Relaxed structures: Pm-3m PdCu3(100) on Fm-3m PbS(100)

5 cells of PdCu3(100) on 4 of PbS(100), with [02-1] along [011]; the film is strained by +2.6% and +2.6% in the plane and −3.6% along its normal. The learned potential PET-MAD placed the film on the substrate, for up to three pairs of terminations. DFT then relaxed up to 6 Å on each side of the interface, with the rest of the substrate held and the rest of the film rigid, and the same atoms of each slab alone.

The interface (60 Cu, 32 Pb, 20 Pd and 32 S atoms), relaxed in r2SCAN+rVV10:
144
Lattice="8.4066 0 0 0 8.4066 0 0 0 50.4" pbc="T T F"
Pb 2.106 2.104 7.535
Pb 6.309 2.104 7.535
Pb 2.106 6.307 7.535
Pb 6.309 6.307 7.535
S 0.006 0.008 7.581
S 4.209 0.008 7.581
S 0.006 4.211 7.581
S 4.209 4.211 7.581
S 2.107 2.099 10.312
S 6.31 2.099 10.312
S 2.107 6.302 10.312
S 6.31 6.302 10.312
Pb 0.003 4.201 10.356
Pb 4.206 4.201 10.356
Pb 0.003 8.404 10.356
Pb 4.206 8.404 10.356
S 0 0 13.465
S 4.203 0 13.465
Pb 2.102 2.102 13.465
Pb 6.305 2.102 13.465
S 0 4.203 13.465
S 4.203 4.203 13.465
Pb 2.102 6.305 13.465
Pb 6.305 6.305 13.465
Pb 0 0 16.437
Pb 4.203 0 16.437
S 2.102 2.102 16.437
S 6.305 2.102 16.437
Pb 0 4.203 16.437
Pb 4.203 4.203 16.437
S 2.102 6.305 16.437
S 6.305 6.305 16.437
S 0 0 19.41
S 4.203 0 19.41
Pb 2.102 2.102 19.41
Pb 6.305 2.102 19.41
S 0 4.203 19.41
S 4.203 4.203 19.41
Pb 2.102 6.305 19.41
Pb 6.305 6.305 19.41
Pb 0 0 22.382
Pb 4.203 0 22.382
S 2.102 2.102 22.382
S 6.305 2.102 22.382
Pb 0 4.203 22.382
Pb 4.203 4.203 22.382
S 2.102 6.305 22.382
S 6.305 6.305 22.382
S 4.193 8.398 25.198
S 8.404 0.009 25.268
Pb 2.118 2.119 25.307
Pb 6.31 2.124 25.308
S 4.2 4.212 25.268
S 8.398 4.196 25.257
Pb 2.121 6.344 25.304
Pb 6.305 6.339 25.303
Pb 0.041 0.075 28.253
Pb 0.052 4.291 28.302
Pb 4.241 4.281 28.253
Pb 4.259 0.095 28.374
S 2.142 2.196 28.5
S 6.358 2.216 28.506
S 2.155 6.387 28.503
S 6.376 6.4 28.508
Cu 5.967 1.006 30.545
Cu 3.372 1.814 30.545
Cu 0.922 2.557 30.538
Cu 6.712 3.457 30.54
Cu 1.82 5.174 30.537
Cu 7.61 6.07 30.539
Cu 5.159 6.816 30.546
Cu 2.563 7.626 30.546
Cu 0.063 0.114 30.839
Cu 4.268 4.318 30.839
Pd 4.266 0.113 32.243
Cu 0.063 4.316 32.219
Cu 1.771 0.942 32.379
Pd 7.62 1.852 32.368
Cu 5.095 2.608 32.378
Pd 2.527 3.467 32.365
Pd 6.006 5.166 32.369
Cu 3.438 6.025 32.379
Pd 0.912 6.78 32.366
Cu 6.761 7.691 32.378
Cu 0.064 0.114 34.083
Cu 5.931 0.945 34.091
Cu 3.435 1.778 34.091
Cu 0.891 2.641 34.114
Cu 6.794 3.489 34.115
Cu 4.266 4.317 34.083
Cu 1.74 5.144 34.114
Cu 7.643 5.994 34.115
Cu 5.098 6.856 34.092
Cu 2.602 7.688 34.092
Pd 4.267 0.114 35.847
Cu 1.745 0.955 35.847
Pd 7.63 1.795 35.847
Cu 5.108 2.636 35.847
Pd 2.586 3.476 35.847
Cu 0.064 4.317 35.847
Pd 5.948 5.158 35.847
Cu 3.426 5.998 35.847
Pd 0.904 6.839 35.847
Cu 6.789 7.68 35.847
Cu 0.064 0.114 37.614
Cu 5.948 0.955 37.614
Cu 3.426 1.795 37.614
Cu 0.904 2.636 37.614
Cu 6.789 3.476 37.614
Cu 4.267 4.317 37.614
Cu 1.745 5.158 37.614
Cu 7.63 5.998 37.614
Cu 5.108 6.839 37.614
Cu 2.586 7.68 37.614
Pd 4.268 0.113 39.355
Cu 1.745 0.954 39.353
Pd 7.63 1.794 39.355
Cu 5.108 2.635 39.353
Pd 2.586 3.476 39.355
Cu 0.064 4.317 39.353
Pd 5.949 5.157 39.355
Cu 3.427 5.998 39.353
Pd 0.905 6.838 39.355
Cu 6.789 7.679 39.353
Cu 0.068 0.116 41.116
Cu 5.948 0.953 41.115
Cu 3.431 1.797 41.116
Cu 0.904 2.634 41.115
Cu 6.793 3.479 41.116
Cu 4.267 4.316 41.115
Cu 1.749 5.16 41.116
Cu 7.629 5.997 41.115
Cu 5.112 6.841 41.116
Cu 2.585 7.678 41.115
Cu 1.747 0.953 42.731
Cu 5.11 2.635 42.731
Cu 0.066 4.316 42.731
Cu 3.429 5.997 42.731
Cu 6.791 7.679 42.731
Pd 4.266 0.113 42.888
Pd 7.629 1.794 42.888
Pd 2.585 3.476 42.888
Pd 5.948 5.157 42.888
Pd 0.904 6.838 42.888

The strained slab of Pm-3m PdCu3(100) alone (60 Cu and 20 Pd atoms), relaxed in r2SCAN+rVV10:
80
Lattice="8.4066 0 0 0 8.4066 0 0 0 25.6" pbc="T T F"
Cu 0.067 0.118 6.678
Cu 5.951 0.958 6.678
Cu 3.426 1.797 6.681
Cu 0.906 2.635 6.68
Cu 6.794 3.476 6.68
Cu 4.267 4.317 6.68
Cu 1.744 5.163 6.682
Cu 7.638 5.997 6.68
Cu 5.11 6.841 6.68
Cu 2.585 7.683 6.681
Pd 4.269 0.117 8.381
Cu 1.746 0.958 8.381
Pd 7.632 1.797 8.384
Cu 5.11 2.637 8.375
Pd 2.587 3.48 8.382
Cu 0.066 4.32 8.377
Pd 5.951 5.159 8.381
Cu 3.429 6.002 8.376
Pd 0.906 6.845 8.385
Cu 6.791 7.681 8.373
Cu 0.063 0.117 10.144
Cu 5.95 0.958 10.142
Cu 3.428 1.797 10.141
Cu 0.906 2.642 10.144
Cu 6.788 3.478 10.142
Cu 4.27 4.321 10.141
Cu 1.746 5.161 10.14
Cu 7.632 6.002 10.143
Cu 5.111 6.843 10.14
Cu 2.591 7.683 10.142
Pd 4.271 0.117 11.881
Cu 1.749 0.958 11.881
Pd 7.633 1.799 11.881
Cu 5.112 2.639 11.881
Pd 2.59 3.48 11.881
Cu 0.068 4.321 11.881
Pd 5.952 5.161 11.881
Cu 3.43 6.002 11.881
Pd 0.908 6.843 11.881
Cu 6.793 7.683 11.881
Cu 0.068 0.117 13.648
Cu 5.952 0.958 13.648
Cu 3.43 1.799 13.648
Cu 0.908 2.639 13.648
Cu 6.793 3.48 13.648
Cu 4.271 4.321 13.648
Cu 1.749 5.161 13.648
Cu 7.633 6.002 13.648
Cu 5.112 6.843 13.648
Cu 2.59 7.683 13.648
Pd 4.272 0.117 15.389
Cu 1.749 0.958 15.387
Pd 7.634 1.798 15.389
Cu 5.112 2.639 15.387
Pd 2.59 3.479 15.389
Cu 0.068 4.32 15.387
Pd 5.953 5.161 15.389
Cu 3.43 6.002 15.387
Pd 0.909 6.842 15.389
Cu 6.793 7.683 15.387
Cu 0.072 0.119 17.15
Cu 5.952 0.957 17.149
Cu 3.434 1.801 17.15
Cu 0.908 2.638 17.149
Cu 6.797 3.482 17.15
Cu 4.27 4.319 17.149
Cu 1.753 5.163 17.15
Cu 7.633 6.001 17.149
Cu 5.116 6.845 17.15
Cu 2.589 7.682 17.149
Cu 1.751 0.957 18.764
Cu 5.114 2.638 18.764
Cu 0.07 4.32 18.764
Cu 3.433 6.001 18.764
Cu 6.795 7.682 18.764
Pd 4.27 0.117 18.922
Pd 7.633 1.798 18.922
Pd 2.589 3.479 18.922
Pd 5.952 5.161 18.922
Pd 0.908 6.842 18.922

The interface (60 Cu, 32 Pb, 20 Pd and 32 S atoms), relaxed in r2SCAN+rVV10:
144
Lattice="8.4066 0 0 0 8.4066 0 0 0 50.4" pbc="T T F"
Pb 2.106 2.104 7.545
Pb 6.309 2.104 7.545
Pb 2.106 6.307 7.545
Pb 6.309 6.307 7.545
S 0.006 0.008 7.591
S 4.209 0.008 7.591
S 0.006 4.211 7.591
S 4.209 4.211 7.591
S 2.107 2.099 10.322
S 6.31 2.099 10.322
S 2.107 6.302 10.322
S 6.31 6.302 10.322
Pb 0.003 4.201 10.366
Pb 4.206 4.201 10.366
Pb 0.003 8.404 10.366
Pb 4.206 8.404 10.366
S 0 0 13.475
S 4.203 0 13.475
Pb 2.102 2.102 13.475
Pb 6.305 2.102 13.475
S 0 4.203 13.475
S 4.203 4.203 13.475
Pb 2.102 6.305 13.475
Pb 6.305 6.305 13.475
Pb 0 0 16.447
Pb 4.203 0 16.447
S 2.102 2.102 16.447
S 6.305 2.102 16.447
Pb 0 4.203 16.447
Pb 4.203 4.203 16.447
S 2.102 6.305 16.447
S 6.305 6.305 16.447
S 0 0 19.419
S 4.203 0 19.419
Pb 2.102 2.102 19.419
Pb 6.305 2.102 19.419
S 0 4.203 19.419
S 4.203 4.203 19.419
Pb 2.102 6.305 19.419
Pb 6.305 6.305 19.419
Pb 0 0 22.391
Pb 4.203 0 22.391
S 2.102 2.102 22.391
S 6.305 2.102 22.391
Pb 0 4.203 22.391
Pb 4.203 4.203 22.391
S 2.102 6.305 22.391
S 6.305 6.305 22.391
S 4.203 4.191 25.216
S 8.405 8.395 25.216
S 4.206 0.005 25.263
Pb 2.124 2.106 25.316
Pb 6.291 2.101 25.314
S 0.002 4.209 25.25
Pb 2.112 6.335 25.312
Pb 6.296 6.333 25.31
Pb 0.009 4.247 28.162
Pb 0.02 0.062 28.343
Pb 4.218 4.262 28.343
Pb 4.209 0.045 28.402
S 6.385 2.149 28.526
S 2.13 2.227 28.515
S 6.308 6.303 28.537
S 2.053 6.378 28.527
Pd 1.736 0.907 30.577
Pd 5.055 2.569 30.578
Pd 3.4 5.989 30.578
Pd 6.723 7.659 30.579
Cu 7.578 1.79 30.665
Cu 2.518 3.426 30.666
Cu 5.94 5.135 30.66
Cu 0.88 6.775 30.662
Pd 0.028 4.283 30.828
Cu 4.23 0.079 31.034
Cu 0.027 0.079 32.355
Cu 5.991 0.944 32.431
Cu 3.365 1.84 32.43
Cu 0.866 2.534 32.418
Cu 6.683 3.445 32.416
Cu 4.23 4.281 32.356
Cu 1.776 5.123 32.419
Cu 7.592 6.032 32.418
Cu 5.093 6.722 32.429
Cu 2.467 7.622 32.428
Cu 4.23 0.079 34.112
Pd 0.027 4.283 34.112
Pd 1.708 0.911 34.161
Cu 7.601 1.766 34.18
Pd 5.062 2.602 34.161
Cu 2.544 3.45 34.18
Cu 5.916 5.116 34.181
Pd 3.398 5.965 34.161
Cu 0.859 6.801 34.18
Pd 6.752 7.655 34.16
Cu 0.027 0.08 35.913
Cu 5.911 0.92 35.913
Cu 3.389 1.761 35.913
Cu 0.867 2.602 35.913
Cu 6.752 3.442 35.913
Cu 4.23 4.283 35.913
Cu 1.708 5.124 35.913
Cu 7.593 5.964 35.913
Cu 5.071 6.805 35.913
Cu 2.549 7.646 35.913
Cu 4.23 0.08 37.68
Pd 1.708 0.92 37.68
Cu 7.593 1.761 37.68
Pd 5.071 2.602 37.68
Cu 2.549 3.442 37.68
Pd 0.027 4.283 37.68
Cu 5.911 5.124 37.68
Pd 3.389 5.964 37.68
Cu 0.867 6.805 37.68
Pd 6.752 7.646 37.68
Cu 0.027 0.078 39.42
Cu 5.905 0.918 39.42
Cu 3.389 1.76 39.42
Cu 0.861 2.599 39.42
Cu 6.752 3.441 39.42
Cu 4.224 4.28 39.42
Cu 1.708 5.122 39.42
Cu 7.587 5.962 39.42
Cu 5.071 6.804 39.42
Cu 2.543 7.643 39.42
Cu 4.228 0.077 41.179
Pd 1.706 0.919 41.182
Cu 7.59 1.759 41.179
Pd 5.069 2.601 41.182
Cu 2.546 3.44 41.179
Pd 0.025 4.282 41.182
Cu 5.909 5.121 41.179
Pd 3.388 5.963 41.182
Cu 0.865 6.803 41.179
Pd 6.75 7.645 41.182
Cu 0.026 0.077 42.881
Cu 5.909 0.919 42.881
Cu 3.389 1.758 42.881
Cu 0.865 2.6 42.881
Cu 6.751 3.439 42.881
Cu 4.228 4.281 42.881
Cu 1.708 5.121 42.881
Cu 7.59 5.963 42.881
Cu 5.07 6.802 42.881
Cu 2.547 7.644 42.881

The strained slab of Pm-3m PdCu3(100) alone (60 Cu and 20 Pd atoms), relaxed in r2SCAN+rVV10:
80
Lattice="8.4066 0 0 0 8.4066 0 0 0 25.6" pbc="T T F"
Pd 1.71 0.924 6.687
Pd 5.073 2.605 6.687
Pd 0.029 4.287 6.687
Pd 3.391 5.968 6.687
Pd 6.754 7.649 6.687
Cu 4.232 0.083 6.814
Cu 7.595 1.764 6.814
Cu 2.551 3.446 6.814
Cu 5.913 5.127 6.814
Cu 0.869 6.808 6.814
Cu 0.029 0.083 8.437
Cu 5.913 0.924 8.437
Cu 3.392 1.765 8.437
Cu 0.869 2.605 8.437
Cu 6.754 3.446 8.437
Cu 4.232 4.287 8.437
Cu 1.71 5.127 8.437
Cu 7.595 5.968 8.437
Cu 5.073 6.809 8.437
Cu 2.551 7.649 8.437
Cu 4.232 0.084 10.202
Pd 1.71 0.924 10.206
Cu 7.595 1.765 10.202
Pd 5.073 2.606 10.206
Cu 2.551 3.446 10.202
Pd 0.029 4.287 10.206
Cu 5.914 5.128 10.202
Pd 3.392 5.968 10.206
Cu 0.87 6.809 10.202
Pd 6.754 7.65 10.206
Cu 0.029 0.084 11.953
Cu 5.914 0.924 11.953
Cu 3.392 1.765 11.953
Cu 0.87 2.606 11.953
Cu 6.754 3.446 11.953
Cu 4.232 4.287 11.953
Cu 1.71 5.128 11.953
Cu 7.595 5.968 11.953
Cu 5.073 6.809 11.953
Cu 2.551 7.65 11.953
Cu 4.232 0.084 13.72
Pd 1.71 0.924 13.72
Cu 7.595 1.765 13.72
Pd 5.073 2.606 13.72
Cu 2.551 3.446 13.72
Pd 0.029 4.287 13.72
Cu 5.914 5.128 13.72
Pd 3.392 5.968 13.72
Cu 0.87 6.809 13.72
Pd 6.754 7.65 13.72
Cu 0.029 0.083 15.459
Cu 5.908 0.922 15.46
Cu 3.392 1.764 15.459
Cu 0.864 2.603 15.46
Cu 6.755 3.445 15.459
Cu 4.226 4.284 15.46
Cu 1.711 5.127 15.459
Cu 7.589 5.966 15.46
Cu 5.073 6.808 15.459
Cu 2.545 7.647 15.46
Cu 4.23 0.082 17.219
Pd 1.709 0.923 17.222
Cu 7.593 1.763 17.219
Pd 5.072 2.605 17.222
Cu 2.549 3.444 17.219
Pd 0.028 4.286 17.222
Cu 5.911 5.125 17.219
Pd 3.39 5.967 17.222
Cu 0.867 6.807 17.219
Pd 6.753 7.649 17.222
Cu 0.029 0.081 18.921
Cu 5.912 0.923 18.921
Cu 3.391 1.762 18.921
Cu 0.868 2.604 18.921
Cu 6.754 3.443 18.921
Cu 4.23 4.285 18.921
Cu 1.71 5.125 18.921
Cu 7.593 5.967 18.921
Cu 5.073 6.806 18.921
Cu 2.549 7.648 18.921
